Relaxed structures: Im-3m Nb(100) on Pca21 HfO2(100)

5 cells of Nb(100) on 2 of HfO2(100), with [012] along [011]; the film is strained by −3.3% and −3.7% in the plane and +4.0% along its normal. The learned potential PET-MAD placed the film on the substrate, for up to three pairs of terminations. DFT then relaxed up to 6 Å on each side of the interface, with the rest of the substrate held and the rest of the film rigid, and the same atoms of each slab alone.

The strained slab of Im-3m Nb(100) alone (Nb35), relaxed in r2SCAN+rVV10:
35
Lattice="5.0147 5.0371 0 -5.0147 5.0371 0 0 0 23.04" pbc="T T F"
Nb -0.27 0.29 6.494
Nb 0.733 3.312 6.494
Nb -2.276 4.32 6.494
Nb 1.736 6.334 6.494
Nb -1.273 7.342 6.494
Nb -1.274 2.31 8.096
Nb 2.738 4.325 8.096
Nb -0.271 5.332 8.096
Nb -3.28 6.339 8.096
Nb 0.732 8.354 8.096
Nb -0.271 0.298 9.764
Nb 0.731 3.321 9.764
Nb -2.277 4.328 9.764
Nb 1.734 6.343 9.764
Nb -1.274 7.35 9.764
Nb -1.275 2.315 11.519
Nb 2.737 4.33 11.519
Nb -0.272 5.338 11.519
Nb -3.281 6.345 11.519
Nb 0.731 8.36 11.519
Nb -0.272 0.299 13.23
Nb 0.731 3.322 13.23
Nb -2.278 4.329 13.23
Nb 1.734 6.344 13.23
Nb -1.275 7.351 13.23
Nb -1.275 2.313 14.924
Nb 2.737 4.328 14.924
Nb -0.272 5.335 14.924
Nb -3.281 6.343 14.924
Nb 0.731 8.358 14.924
Nb -0.273 0.294 16.521
Nb 0.73 3.317 16.521
Nb -2.279 4.324 16.521
Nb 1.733 6.339 16.521
Nb -1.276 7.346 16.521
